Relaxed structures from a DFT study of these cases:
- an O vacancy with added H near the interface of amorphous SiO2 on amorphous InGaZnO4
- an O vacancy near the interface of amorphous SiO2 on amorphous InGaZnO4

They can include metastable forms and reference structures, such as a clean host or a free molecule. Learned potentials proposed many of the starting structures, and made any amorphous part.

A periodic cell (Ga20HIn20O149Si35Zn20, charge +1), relaxed in r2SCAN:
245
Lattice="11 0 0 0 11 0 0 0 26.3236" pbc="T T T"
Si 9.267 10.069 0.121
O 4.698 10.286 0.066
O 7.577 9.967 0.158
O 6.691 1.892 0.397
O 1.482 7.463 0.444
O 9.72 0.521 0.539
O 4.606 3.74 0.536
Zn 0.417 5.751 0.528
Zn 8.811 2.137 0.566
Ga 6.238 0.158 0.713
O 2.134 2.49 0.668
O 2.029 10.399 0.767
In 5.353 5.794 0.881
O 9.516 6.035 0.977
O 6.535 7.506 1.154
O 9.925 8.995 1.182
Ga 0.811 8.682 1.793
Zn 3.001 3.856 1.912
In 8.512 7.519 1.913
In 1.883 0.992 2.127
O 9.027 3.256 2.124
O 1.068 4.713 2.124
O 6.03 10.845 2.498
O 4.31 5.383 2.664
O 2.757 8.38 2.689
Zn 4.687 9.378 2.666
Ga 10.672 3.613 2.821
O 10.974 7.503 3.107
O 0.718 10.183 3.133
O 0.405 1.98 3.25
O 5.96 2.881 3.202
O 3.443 10.904 3.328
O 3.076 2.502 3.375
Zn 7.82 2.567 3.409
Zn 3.747 6.974 3.653
O 8.075 8.592 3.658
Ga 5.601 4.574 3.801
Zn 0.816 5.88 3.777
O 7.048 5.722 3.882
Zn 7.401 10.376 3.857
In 4.914 1.263 4.002
Ga 2.289 9.637 3.97
O 8.53 0.994 4.325
O 5.075 8.292 4.326
In 10.564 0.475 4.439
O 10.393 4.563 4.43
In 9.879 8.231 4.748
O 2.402 6.272 4.869
Zn 6.804 7.456 4.933
Ga 2.315 2.276 5.066
In 8.507 4.966 5.286
O 6.15 10.99 5.279
O 4.794 4.693 5.459
O 7.271 3.285 5.639
O 1.225 0.916 5.688
O 2.392 9.21 5.715
O 9.944 10.006 5.798
O 3.922 1.7 5.854
O 8.579 6.976 5.899
O 1.791 3.796 5.955
Zn 5.059 9.416 6.014
O 0.112 7.306 6.213
Ga 1.896 7.527 6.228
In 7.685 1.249 6.335
Ga 3.148 5.043 6.283
Ga 5.692 3.755 6.832
Zn 0.122 3.984 6.797
O 6.233 8.061 6.973
O 9.506 4.88 7.283
In 1.999 10.722 7.282
H 10.775 1.079 7.421
O 2.848 6.53 7.404
Ga 9.85 6.779 7.51
Ga 4.411 1.063 7.573
O 5.965 2.015 7.597
Zn 10.43 9.601 7.646
O 4.166 10.224 7.579
O 3.945 4.062 7.771
O 6.681 5.004 7.814
O 7.517 10.861 7.929
O 8.799 2.291 8
Ga 7.425 9.013 8.017
O 10.94 0.476 8.161
Zn 5.68 6.621 8.342
O 9.137 8.345 8.329
O 1.307 9.063 8.382
O 2.773 1.386 8.482
Ga 8.102 3.953 8.521
Ga 2.621 3.226 8.721
O 0.831 3.657 8.694
O 0.189 6.466 8.871
Ga 6.794 1.137 9.244
In 2.194 7.119 9.356
O 4.373 7.567 9.448
Zn 9.627 1.223 9.481
Ga 10.819 4.879 9.669
O 5.088 0.614 9.802
O 6.958 2.985 9.849
O 6.825 8.869 9.776
In 4.781 9.542 9.817
O 8.968 4.859 9.921
Zn 1.059 9.691 10.248
O 3.469 3.167 10.435
Zn 5.325 3.821 10.487
O 7.956 0.567 10.614
O 6.12 5.7 10.636
O 3.12 5.82 10.743
O 10.409 10.531 10.714
In 8.489 9.416 10.936
O 2.93 10.116 10.872
In 3.265 1.145 10.974
Ga 7.914 5.732 11.225
O 1.393 8.043 11.224
O 9.854 2.355 11.29
Ga 4.66 6.658 11.313
O 0.488 4.947 11.38
Zn 2.348 4.304 11.592
O 8.897 7.235 11.659
In 7.812 2.42 11.791
Ga 10.771 0.878 12.021
O 1.409 1.676 11.958
O 4.807 8.415 12.048
O 5.737 2.471 12.219
In 0.288 6.829 12.472
Zn 10.418 3.834 12.55
O 7.769 4.445 12.567
In 2.774 8.901 12.804
O 7.66 9.432 12.875
O 3.651 1.127 13.095
O 4.601 5.62 13.104
O 9.967 10.948 13.417
Si 5.175 1.522 13.484
O 2.444 4.177 13.534
O 2.253 6.857 13.512
Ga 5.825 9.131 13.5
O 5.987 0.112 13.552
Zn 8.549 7.794 13.573
O 10.22 5.471 13.664
O 10.436 8.319 13.713
O 1.394 10.126 13.773
Zn 7.946 0.082 13.904
In 6.105 4.232 13.911
O 8.258 1.998 13.983
In 1.986 2.109 14.017
O 10.845 2.595 13.997
Si 3.177 5.592 13.969
Si 10.88 9.802 14.186
O 6.696 7.688 14.419
O 4.16 9.186 14.511
O 5.269 2.53 14.713
Si 9.509 2.482 14.933
Si 9.795 5.401 15.221
O 9.138 3.952 15.511
O 3.5 5.636 15.544
O 8.707 6.6 15.482
O 6.428 5.259 15.59
Si 7.054 6.701 15.676
O 10.391 9.942 15.736
O 2.112 2.018 15.995
O 0.107 5.617 16.115
Si 4.112 9.68 16.077
O 9.819 1.487 16.16
O 5.432 10.599 16.232
O 7.933 10.777 16.409
O 2.792 10.51 16.469
Si 9.548 10.969 16.652
Si 2.494 0.978 17.141
O 4.433 3.708 17.073
Si 3.639 5.093 17.065
O 6.692 7.396 17.078
O 4.277 8.46 17.11
Si 6.547 0.173 17.229
O 6.348 1.767 17.403
Si 0.619 5.497 17.635
O 2.133 4.931 17.662
Si 5.296 7.488 17.906
O 3.818 1.385 18.006
Si 4.994 2.498 17.959
O 4.499 6.095 18.007
O 1.286 0.869 18.21
O 0.59 7.001 18.242
O 9.922 10.748 18.191
O 10.599 4.552 18.47
O 6.5 10.488 18.692
Si 10.931 0.701 19.048
O 10.091 2.071 19.239
O 5.38 3.064 19.431
O 5.764 8.059 19.353
O 2.611 8.114 19.579
Si 10.341 3.578 19.736
Si 1.163 7.392 19.692
Si 5.89 9.596 19.897
O 4.36 9.96 20.311
O 3.128 4.015 20.371
O 0.263 0.045 20.474
O 1.341 6.029 20.531
O 0.172 8.408 20.467
O 0.659 3.509 20.655
Si 4.7 3.842 20.659
O 9.106 4.115 20.659
Si 3.338 8.83 20.848
O 5.272 5.348 20.866
Si 1.783 4.572 21.045
O 6.751 9.785 21.239
Si 0.608 9.724 21.325
O 4.042 7.654 21.731
O 2.184 9.589 21.688
O 4.911 3.002 22.022
Si 5.013 6.403 22.065
Si 8.797 3.972 22.243
O 6.471 6.973 22.419
O 7.498 3.055 22.484
O 1.935 4.697 22.639
O 10.828 9.797 22.717
O 6.068 0.835 22.843
Si 6.753 10.372 22.77
O 8.891 8.042 22.875
Si 6.083 2.432 22.972
O 10.125 3.403 22.965
O 8.527 5.411 23.003
O 8.33 10.611 23.107
Si 7.84 6.881 23.229
O 4.373 5.561 23.326
Si 9.433 9.482 23.422
O 6.063 9.379 23.82
Si 2.916 5.038 23.858
O 5.763 2.881 24.499
Si 10.532 3.406 24.536
O 2.952 3.668 24.74
O 2.317 6.315 24.675
O 0.707 2.324 24.771
O 7.546 6.909 24.837
O 2.796 9.064 25.034
O 9.702 9.46 25.009
O 2.954 0.889 25.087
O 10.86 4.897 25.137
O 9.097 3.13 25.286
Si 2.219 2.344 25.375
In 8.679 5.239 25.621
In 6.13 8.448 25.608
Si 2.705 7.549 25.652
Si 3.104 10.447 25.864
Si 5.92 3.205 26.071
O 4.255 7.254 26.131
O 6.849 4.542 26.311

A periodic cell (Ga20HIn20O149Si35Zn20, charge +3), relaxed in r2SCAN:
245
Lattice="11 0 0 0 11 0 0 0 26.3236" pbc="T T T"
O 6.794 4.619 0.04
O 4.628 10.35 0.041
O 7.459 10.019 0.096
Si 9.134 10.172 0.088
O 6.596 1.965 0.456
O 4.544 3.835 0.539
Zn 0.352 5.851 0.5
O 1.432 7.568 0.487
O 9.538 0.593 0.632
Ga 6.151 0.223 0.718
Zn 8.723 2.256 0.653
O 2.149 2.513 0.713
O 1.935 10.419 0.772
In 5.285 5.879 0.864
O 9.428 6.139 0.955
O 9.792 9.076 1.147
O 6.346 7.713 1.31
Ga 0.636 8.896 1.638
Zn 3.024 3.887 1.93
In 8.413 7.581 1.902
O 1.066 4.777 2.075
In 1.911 1.052 2.182
O 9.013 3.352 2.222
Zn 5.112 8.992 2.511
O 6.05 10.769 2.496
O 3.229 8.348 2.636
O 4.403 5.403 2.702
Ga 10.702 3.678 2.824
O 0.105 7.625 3.052
O 0.803 10.188 3.092
O 0.359 2.009 3.21
O 6.027 2.82 3.251
O 3.385 0.053 3.357
Zn 7.904 2.57 3.537
O 3.074 2.658 3.478
Zn 1.071 6.055 3.576
O 8.222 8.611 3.689
Ga 5.676 4.54 3.777
Zn 3.898 6.95 3.827
Ga 2.465 9.547 3.783
Zn 7.494 10.38 3.791
O 7.132 5.691 3.912
In 4.939 1.216 4.007
O 8.653 0.936 4.364
O 10.434 4.695 4.402
O 5.286 8.222 4.42
In 10.721 0.48 4.471
In 10.067 8.213 4.768
O 2.477 6.245 4.902
Zn 6.964 7.455 5.006
Ga 2.474 2.374 5.21
O 6.239 10.938 5.247
In 8.507 4.987 5.365
O 4.929 4.685 5.464
O 2.213 9.203 5.534
O 7.432 3.185 5.621
O 1.326 1.032 5.706
O 10.133 9.991 5.819
O 4.155 1.885 5.92
O 8.694 7.026 5.895
Zn 5.133 9.355 6.003
O 0.261 6.978 6.147
Zn 0.334 4.823 6.156
In 7.679 1.135 6.284
O 1.938 3.831 6.267
Ga 3.315 5.12 6.29
Ga 1.942 7.683 6.5
Ga 5.705 3.603 6.808
O 6.307 8.031 7.061
O 9.639 4.914 7.245
In 1.958 10.681 7.213
H 9.723 2.878 7.34
O 4.099 10.221 7.327
O 3.134 6.595 7.387
Ga 9.968 6.83 7.545
Ga 4.521 0.966 7.645
O 6.144 1.897 7.596
O 6.753 4.933 7.703
O 4.093 4.094 7.833
Zn 9.958 10.128 7.765
O 9.117 2.412 7.938
O 7.88 10.807 7.955
Ga 7.49 8.906 8.132
O 1.611 8.768 8.16
Zn 5.619 6.506 8.276
O 9.256 8.364 8.298
O 2.849 1.376 8.421
O 0.32 0.18 8.546
Ga 2.669 3.214 8.613
Ga 8.103 3.988 8.579
O 0.378 6.365 8.777
O 0.843 3.411 8.972
Ga 6.949 0.979 9.347
Zn 10.688 1.819 9.32
In 2.354 7.095 9.39
O 4.52 7.511 9.512
O 5.16 0.474 9.581
Ga 10.889 4.865 9.64
O 7.109 2.872 9.787
O 9.025 4.923 9.881
O 6.939 8.887 9.872
Zn 0.982 9.616 9.979
In 4.894 9.443 10.077
O 3.507 3.096 10.374
Zn 5.395 3.679 10.519
O 6.173 5.57 10.638
O 3.196 5.734 10.709
In 3.162 1.088 10.834
O 2.944 10.052 10.776
O 7.799 0.427 10.875
O 10.405 10.218 10.903
O 1.407 8.027 11.145
O 9.922 2.278 11.159
In 8.507 9.399 11.176
Ga 7.95 5.679 11.271
O 0.514 4.955 11.361
Ga 4.725 6.539 11.362
Zn 2.377 4.237 11.539
O 8.867 7.199 11.727
In 7.899 2.319 11.814
O 1.344 1.553 11.859
Ga 10.71 0.718 11.961
O 5.779 2.423 12.127
O 4.822 8.354 12.063
Zn 10.495 3.797 12.515
In 0.301 6.832 12.452
O 7.827 4.35 12.554
In 2.723 8.899 12.772
O 3.629 1.11 12.931
O 4.621 5.53 13.089
O 7.654 9.343 13.096
Si 5.15 1.47 13.364
O 2.284 6.811 13.431
O 5.936 0.054 13.464
O 2.431 4.114 13.475
O 9.907 10.941 13.451
O 10.246 5.449 13.639
Ga 5.791 9.056 13.584
Zn 8.559 7.704 13.687
O 10.457 8.301 13.709
O 1.361 10.149 13.753
In 1.964 2.007 13.938
O 10.832 2.549 13.932
In 6.15 4.142 13.921
Si 3.169 5.526 13.931
O 8.232 1.968 13.976
Zn 7.85 0.049 14.069
Si 10.849 9.798 14.191
O 6.55 7.532 14.429
O 4.09 9.175 14.492
O 5.221 2.456 14.613
Si 9.512 2.451 14.895
Si 9.791 5.372 15.189
O 8.655 6.55 15.417
O 9.143 3.92 15.464
O 3.459 5.594 15.508
O 6.439 5.122 15.627
Si 6.991 6.597 15.687
O 10.355 9.914 15.745
O 2.097 1.958 15.914
O 9.825 1.47 16.125
O 0.062 5.623 16.118
Si 4.063 9.663 16.07
O 5.389 10.593 16.174
O 7.887 10.813 16.341
O 2.739 10.469 16.49
Si 9.515 10.968 16.64
O 4.367 3.681 17.045
Si 3.579 5.07 17.044
Si 2.43 0.959 17.115
O 6.67 7.298 17.094
O 4.284 8.439 17.081
Si 6.488 0.176 17.192
O 6.271 1.761 17.399
O 2.076 4.918 17.646
Si 0.569 5.505 17.643
Si 5.266 7.451 17.904
O 3.74 1.371 17.998
Si 4.914 2.488 17.962
O 4.439 6.073 17.987
O 1.185 0.908 18.147
O 0.554 7.015 18.229
O 9.828 10.789 18.193
O 10.542 4.584 18.495
O 6.462 10.453 18.63
Si 10.855 0.748 19.034
O 10.017 2.116 19.26
O 5.723 8.046 19.346
O 5.28 3.072 19.434
O 2.563 8.127 19.566
Si 1.109 7.417 19.681
Si 10.273 3.621 19.769
Si 5.843 9.596 19.858
O 4.316 9.972 20.269
O 0.218 0.088 20.45
O 3.046 4.044 20.407
O 0.118 8.447 20.438
O 1.269 6.064 20.543
O 0.58 3.543 20.702
Si 4.621 3.869 20.664
O 9.054 4.189 20.713
Si 3.284 8.86 20.825
O 5.196 5.377 20.872
Si 1.704 4.613 21.073
O 6.702 9.839 21.196
Si 0.557 9.762 21.293
O 3.984 7.695 21.732
O 2.133 9.628 21.662
O 4.846 3.055 22.044
Si 4.937 6.436 22.064
Si 8.737 4.036 22.291
O 6.403 6.99 22.433
O 7.436 3.124 22.519
O 1.848 4.76 22.672
O 10.768 9.825 22.686
Si 6.689 10.431 22.719
O 6.012 0.894 22.845
Si 6.022 2.488 22.983
O 10.055 3.456 23.027
O 8.818 8.086 22.955
O 8.45 5.46 23.129
O 8.263 10.664 23.074
O 4.29 5.62 23.347
Si 7.742 6.946 23.283
Si 9.376 9.554 23.405
O 5.981 9.426 23.75
Si 2.844 5.075 23.879
O 5.718 2.94 24.524
Si 10.459 3.453 24.592
O 2.884 3.697 24.757
O 2.246 6.322 24.764
O 0.624 2.375 24.875
O 7.405 6.997 24.9
O 2.734 9.104 25.029
O 9.662 9.617 24.997
O 2.861 0.923 25.101
O 10.782 4.958 25.173
Si 2.159 2.385 25.409
O 9.024 3.192 25.352
In 8.607 5.305 25.584
In 5.994 8.559 25.554
Si 2.644 7.602 25.668
Si 3.024 10.485 25.864
Si 5.86 3.276 26.088
O 4.216 7.321 26.109

A periodic cell (Ga20HIn20O149Si35Zn20, charge +3), relaxed in r2SCAN:
245
Lattice="11 0 0 0 11 0 0 0 26.3236" pbc="T T T"
O 6.812 4.608 0.041
O 7.435 9.998 0.117
Si 9.103 10.102 0.17
O 6.638 1.961 0.493
O 4.564 3.817 0.543
Zn 0.322 5.756 0.577
O 1.389 7.557 0.56
Ga 6.171 0.225 0.748
Zn 8.789 2.202 0.651
O 2.111 2.669 0.673
O 9.491 0.489 0.831
In 5.265 5.867 0.815
O 9.395 6.068 0.945
O 2.159 10.601 0.854
O 9.673 8.929 1.186
O 6.33 7.668 1.326
Ga 0.42 8.612 1.795
Zn 2.989 4.007 1.923
In 8.341 7.379 2.032
In 2.034 1.179 2.134
O 9.037 3.318 2.226
O 1.014 4.776 2.194
Zn 5.186 8.887 2.536
O 5.958 10.754 2.527
O 4.385 5.424 2.679
O 3.265 8.404 2.656
Ga 10.702 3.6 2.884
O 10.827 7.37 3.113
O 0.725 9.942 3.104
O 0.397 1.917 3.176
O 5.958 2.811 3.224
O 3.071 2.734 3.417
Zn 7.834 2.595 3.487
O 3.173 0.208 3.664
O 8.116 8.594 3.708
Ga 5.652 4.541 3.763
O 7.146 5.682 3.84
Zn 3.837 6.943 3.807
Ga 2.454 9.558 3.79
Zn 7.454 10.378 3.837
Zn 0.857 5.899 3.886
In 4.978 1.163 4.046
In 10.601 0.375 4.256
O 8.589 0.975 4.305
O 5.252 8.186 4.464
O 10.464 4.461 4.575
In 9.944 8.235 4.805
O 2.442 6.283 4.929
Ga 2.503 2.344 5.114
Zn 6.907 7.402 5.056
O 6.266 10.955 5.312
O 4.884 4.695 5.446
In 8.52 4.957 5.357
O 7.347 3.236 5.556
O 2.238 9.224 5.583
O 1.185 1.074 5.717
O 10.001 10.058 5.735
O 4.093 1.807 5.904
O 8.632 6.971 5.9
Zn 5.174 9.35 6.033
O 1.921 3.772 6.142
O 0.194 7.122 6.121
In 7.781 1.232 6.332
Ga 3.255 5.102 6.288
Ga 1.913 7.637 6.437
H 0.674 1.293 6.54
Zn 0.157 4.186 6.571
Ga 5.7 3.645 6.802
O 6.306 8.006 7.093
O 9.578 4.935 7.299
In 2.059 10.575 7.3
O 3.039 6.564 7.4
O 4.171 10.191 7.411
Ga 9.995 6.824 7.527
O 6.114 1.936 7.568
Ga 4.547 0.97 7.656
O 6.741 4.924 7.731
Zn 9.957 10.14 7.726
O 4.035 4.072 7.793
O 8.93 2.341 7.887
O 7.836 10.784 7.95
O 0.255 0.441 8.086
Ga 7.499 8.911 8.127
O 9.275 8.387 8.24
O 1.592 8.777 8.26
O 2.854 1.344 8.418
Zn 5.715 6.493 8.377
Ga 8.133 3.921 8.523
Ga 2.664 3.18 8.635
O 0.798 3.48 8.754
O 0.362 6.381 8.8
Zn 10.451 1.897 9.064
Ga 7.003 1.02 9.302
In 2.373 7.039 9.387
O 4.519 7.509 9.515
O 5.196 0.498 9.603
Ga 10.868 4.87 9.645
O 7.063 2.895 9.81
O 9.015 4.88 9.877
O 6.964 8.849 9.877
In 4.923 9.449 10.039
Zn 1.052 9.511 10.06
O 3.5 3.087 10.366
Zn 5.392 3.695 10.517
O 6.185 5.6 10.63
O 10.438 10.32 10.627
O 3.231 5.71 10.731
O 2.969 10.046 10.785
O 7.836 0.441 10.851
In 3.22 1.076 10.864
O 9.934 2.326 11.054
In 8.557 9.424 11.13
Ga 7.971 5.687 11.24
O 1.471 7.977 11.191
O 0.545 4.921 11.344
Ga 4.742 6.552 11.381
Zn 2.402 4.218 11.57
O 8.9 7.206 11.693
Ga 10.742 0.771 11.782
O 1.384 1.583 11.835
In 7.907 2.339 11.773
O 4.848 8.365 12.063
O 5.786 2.459 12.162
Zn 10.457 3.802 12.481
O 7.872 4.363 12.542
In 0.36 6.795 12.479
In 2.773 8.888 12.802
O 3.653 1.126 12.962
O 4.658 5.532 13.104
O 7.695 9.357 13.052
O 9.959 10.934 13.254
Si 5.176 1.484 13.393
O 5.963 0.063 13.451
O 2.472 4.106 13.498
O 2.323 6.803 13.46
O 10.273 5.452 13.635
Zn 8.591 7.713 13.647
O 10.492 8.325 13.644
Ga 5.828 9.079 13.569
O 1.404 10.17 13.73
In 1.953 1.992 13.938
O 8.267 1.966 13.941
O 10.844 2.579 13.909
In 6.195 4.137 13.922
Zn 7.895 0.061 13.995
Si 3.212 5.516 13.952
Si 10.871 9.835 14.094
O 6.593 7.571 14.421
O 4.128 9.19 14.497
O 5.28 2.452 14.652
Si 9.527 2.477 14.87
Si 9.808 5.384 15.185
O 9.133 3.941 15.436
O 8.688 6.577 15.4
O 3.494 5.6 15.527
O 6.467 5.153 15.61
O 10.323 9.981 15.628
Si 7.022 6.626 15.675
O 2.098 1.956 15.917
O 9.848 1.51 16.107
O 0.076 5.613 16.122
Si 4.09 9.684 16.073
O 5.401 10.633 16.173
O 7.9 10.852 16.323
O 2.757 10.475 16.493
Si 9.526 0.003 16.596
Si 2.449 0.966 17.121
O 4.388 3.699 17.074
Si 3.602 5.088 17.065
O 6.701 7.313 17.088
O 4.321 8.46 17.079
Si 6.509 0.206 17.186
O 6.296 1.787 17.421
O 2.094 4.945 17.659
Si 0.582 5.521 17.65
Si 5.299 7.469 17.904
O 3.763 1.38 17.995
Si 4.933 2.501 17.984
O 4.464 6.097 17.998
O 9.87 10.799 18.14
O 1.221 0.913 18.175
O 0.556 7.042 18.214
O 10.555 4.602 18.506
O 6.495 10.465 18.616
Si 10.868 0.751 19.026
O 10.041 2.127 19.255
O 5.754 8.066 19.344
O 5.287 3.072 19.464
O 2.566 8.184 19.539
Si 1.128 7.444 19.663
Si 10.278 3.634 19.775
Si 5.872 9.618 19.849
O 4.345 10.007 20.249
O 0.178 0.076 20.449
O 3.042 4.006 20.44
O 1.326 6.076 20.488
O 0.131 8.44 20.46
O 0.572 3.578 20.728
Si 4.621 3.87 20.691
O 9.047 4.193 20.713
Si 3.295 8.908 20.8
O 5.166 5.39 20.877
Si 1.713 4.637 21.076
O 6.738 9.859 21.183
Si 0.555 9.767 21.306
O 2.143 9.671 21.642
O 4.001 7.742 21.699
Si 4.943 6.48 22.047
O 4.863 3.075 22.079
Si 8.739 4.048 22.294
O 6.431 7.001 22.385
O 7.451 3.125 22.537
O 1.844 4.857 22.668
O 10.786 9.817 22.715
Si 6.716 10.428 22.714
O 6.029 0.888 22.838
Si 6.039 2.481 23
O 10.062 3.483 23.027
O 8.836 8.091 23.03
O 8.446 5.469 23.147
O 8.285 10.667 23.092
Si 7.729 6.962 23.296
O 4.289 5.714 23.357
Si 9.397 9.566 23.456
O 6.014 9.397 23.72
Si 2.832 5.188 23.879
O 5.746 2.906 24.549
Si 10.492 3.45 24.584
O 2.902 3.807 24.745
O 0.681 2.388 24.808
O 2.221 6.428 24.765
O 7.349 6.979 24.903
O 2.955 1.032 25.094
O 2.688 9.187 25.111
O 9.68 9.668 25.052
O 10.806 4.947 25.188
Si 2.204 2.474 25.379
O 9.074 3.147 25.362
In 8.607 5.282 25.55
In 5.979 8.576 25.552
Si 2.602 7.676 25.726
Si 3.101 10.591 25.872
Si 5.889 3.257 26.109
O 4.176 7.37 26.154
O 4.719 10.384 26.265

A periodic cell (Ga20HIn20O149Si35Zn20, charge +3), relaxed in r2SCAN:
245
Lattice="11 0 0 0 11 0 0 0 26.3236" pbc="T T T"
O 6.82 4.638 0.055
O 7.496 10.027 0.108
Si 9.17 10.197 0.075
O 4.667 10.372 0.053
O 6.622 1.981 0.454
O 4.565 3.865 0.533
Zn 0.372 5.898 0.482
O 1.464 7.601 0.459
O 9.574 0.625 0.594
Ga 6.197 0.24 0.735
Zn 8.751 2.282 0.655
O 2.181 2.529 0.69
O 1.984 10.44 0.753
In 5.306 5.899 0.88
O 9.451 6.188 0.942
O 9.842 9.116 1.14
O 6.349 7.743 1.306
Ga 0.695 8.948 1.609
In 8.416 7.649 1.845
Zn 3.044 3.909 1.898
O 1.083 4.826 2.065
In 1.991 1.081 2.174
O 9.008 3.397 2.201
Zn 5.091 9.074 2.532
O 6.12 10.792 2.518
O 4.404 5.431 2.709
O 3.23 8.367 2.663
Ga 10.682 3.764 2.823
O 0.2 7.675 3.036
O 0.848 10.265 3.042
O 0.398 2.099 3.118
O 6.012 2.842 3.196
O 3.471 0.03 3.358
O 3.128 2.65 3.413
Zn 7.89 2.631 3.526
Zn 1.194 6.112 3.517
O 8.258 8.624 3.663
Ga 5.671 4.543 3.792
Zn 3.953 6.982 3.846
Ga 2.461 9.581 3.798
Zn 7.566 10.415 3.843
O 7.125 5.688 3.942
In 5.01 1.219 4.029
In 10.731 0.585 4.343
O 8.678 1.024 4.368
O 10.358 4.741 4.407
O 5.321 8.272 4.422
In 10.069 8.086 4.725
O 2.495 6.329 4.923
Zn 6.978 7.454 4.961
Ga 2.513 2.409 5.137
O 6.331 10.982 5.3
O 1.409 1.013 5.538
O 4.892 4.722 5.463
In 8.444 4.979 5.478
O 2.075 9.203 5.522
O 7.303 3.211 5.566
O 10.026 9.994 5.581
O 4.184 1.949 5.908
O 8.661 7.047 5.913
Zn 5.239 9.389 6.019
O 1.906 3.857 6.142
Zn 0.274 4.814 6.14
O 0.242 7.004 6.2
Ga 3.282 5.127 6.29
In 7.767 1.226 6.368
H 10.437 10.203 6.444
Ga 1.937 7.678 6.498
Ga 5.668 3.585 6.78
O 6.267 8.009 7.126
In 1.965 10.671 7.136
O 4.078 10.256 7.228
O 9.661 4.975 7.298
O 3.06 6.573 7.42
Ga 4.501 0.972 7.636
O 6.101 1.898 7.638
Ga 9.972 6.867 7.612
O 6.75 4.891 7.706
O 0.05 0.27 7.777
O 8.905 2.374 7.827
O 4.055 4.099 7.82
O 7.809 10.779 8.053
Zn 10.754 2.083 8.162
O 1.649 8.818 8.237
Ga 7.459 8.872 8.178
O 9.238 8.403 8.32
O 2.796 1.359 8.409
Zn 5.664 6.453 8.364
Ga 8.098 3.893 8.575
Ga 2.694 3.208 8.653
Zn 9.71 10.313 8.662
O 0.853 3.482 8.847
O 0.332 6.412 8.897
Ga 6.921 1.001 9.372
In 2.346 7.036 9.404
O 4.497 7.491 9.548
O 5.126 0.437 9.608
Ga 10.826 4.842 9.654
O 7.052 2.866 9.852
O 8.967 4.908 9.885
O 6.951 8.844 9.951
In 4.915 9.407 10.143
Zn 1.132 9.507 10.062
O 3.501 3.076 10.387
O 10.409 10.312 10.503
Zn 5.381 3.675 10.551
O 6.137 5.577 10.621
O 3.172 5.693 10.747
O 2.958 10.029 10.84
O 7.824 0.412 10.893
In 3.182 1.066 10.852
O 1.44 7.987 11.227
O 9.82 2.435 11.265
Ga 7.911 5.666 11.278
In 8.481 9.412 11.308
O 0.503 4.914 11.364
Ga 4.695 6.512 11.393
Zn 2.348 4.183 11.571
Ga 10.648 0.842 11.662
O 1.329 1.558 11.795
O 8.815 7.203 11.755
In 7.85 2.326 11.868
O 5.733 2.37 12.143
O 4.811 8.317 12.118
In 0.325 6.762 12.478
Zn 10.473 3.772 12.558
O 7.721 4.376 12.599
In 2.724 8.867 12.848
O 3.591 1.092 12.959
O 4.59 5.49 13.113
O 9.908 10.842 13.065
O 7.648 9.319 13.228
Si 5.115 1.439 13.389
O 5.883 0.007 13.47
O 2.402 4.068 13.505
O 2.265 6.774 13.488
O 10.472 8.3 13.639
Ga 5.77 9.003 13.648
O 10.206 5.434 13.65
Zn 8.569 7.652 13.722
O 1.364 10.19 13.745
In 1.889 1.909 13.932
O 8.244 1.899 14.027
O 10.83 2.536 14.013
In 6.1 4.141 13.985
Si 3.143 5.474 13.961
Si 10.815 9.839 14.017
Zn 7.772 0.042 14.13
O 6.512 7.46 14.452
O 5.239 2.41 14.646
O 4.07 9.131 14.552
Si 9.496 2.449 14.94
Si 9.771 5.354 15.208
O 8.65 6.548 15.448
O 9.088 3.921 15.469
O 3.466 5.558 15.531
O 10.232 10.032 15.534
O 6.444 5.088 15.702
Si 6.98 6.569 15.727
O 2.138 1.923 15.904
O 0.057 5.58 16.12
Si 4.045 9.637 16.124
O 9.788 1.516 16.21
O 5.367 10.577 16.2
O 7.858 10.812 16.356
O 2.717 10.435 16.538
Si 9.489 10.983 16.607
Si 2.436 0.947 17.128
O 4.36 3.656 17.071
Si 3.578 5.047 17.07
O 6.67 7.295 17.123
O 4.282 8.424 17.139
Si 6.466 0.163 17.217
O 6.269 1.747 17.424
Si 0.559 5.468 17.65
O 2.072 4.903 17.664
Si 5.269 7.428 17.944
O 3.746 1.344 18.019
Si 4.912 2.469 17.989
O 4.443 6.049 18.011
O 9.883 10.719 18.129
O 1.188 0.935 18.154
O 0.522 6.981 18.232
O 10.538 4.527 18.485
O 6.457 10.428 18.647
Si 10.851 0.713 19.01
O 9.99 2.064 19.261
O 5.733 8.02 19.384
O 5.285 3.052 19.456
O 2.541 8.089 19.566
Si 1.086 7.38 19.683
Si 10.27 3.57 19.765
Si 5.832 9.579 19.877
O 4.296 9.947 20.252
O 0.207 0.041 20.419
O 3.052 4.031 20.413
O 0.1 8.406 20.45
O 1.242 6.019 20.532
O 0.588 3.492 20.687
Si 4.627 3.862 20.677
O 9.063 4.161 20.707
Si 3.268 8.834 20.815
O 5.207 5.369 20.866
Si 1.696 4.577 21.07
O 6.681 9.847 21.213
Si 0.545 9.731 21.284
O 3.979 7.681 21.724
O 2.12 9.603 21.653
O 4.853 3.059 22.062
Si 4.945 6.432 22.056
Si 8.747 4.033 22.288
O 6.405 6.995 22.431
O 7.45 3.117 22.52
O 1.844 4.747 22.668
O 10.764 9.826 22.677
Si 6.685 10.438 22.736
O 6.011 0.901 22.87
O 8.816 8.089 22.944
Si 6.033 2.496 22.998
O 10.073 3.47 23.021
O 8.455 5.462 23.111
O 8.262 10.668 23.076
O 4.297 5.615 23.332
Si 7.746 6.945 23.277
Si 9.374 9.554 23.399
O 5.982 9.429 23.763
Si 2.849 5.083 23.864
O 5.741 2.965 24.533
Si 10.481 3.468 24.586
O 2.905 3.714 24.748
O 2.259 6.347 24.733
O 0.648 2.389 24.857
O 7.42 7 24.896
O 2.786 9.124 25.008
O 9.676 9.615 24.986
O 2.898 0.939 25.079
O 10.803 4.972 25.17
O 9.044 3.208 25.343
Si 2.184 2.397 25.39
In 8.628 5.316 25.591
Si 2.675 7.62 25.641
In 6.01 8.569 25.565
Si 3.07 10.504 25.846
Si 5.885 3.297 26.098
O 4.237 7.322 26.094
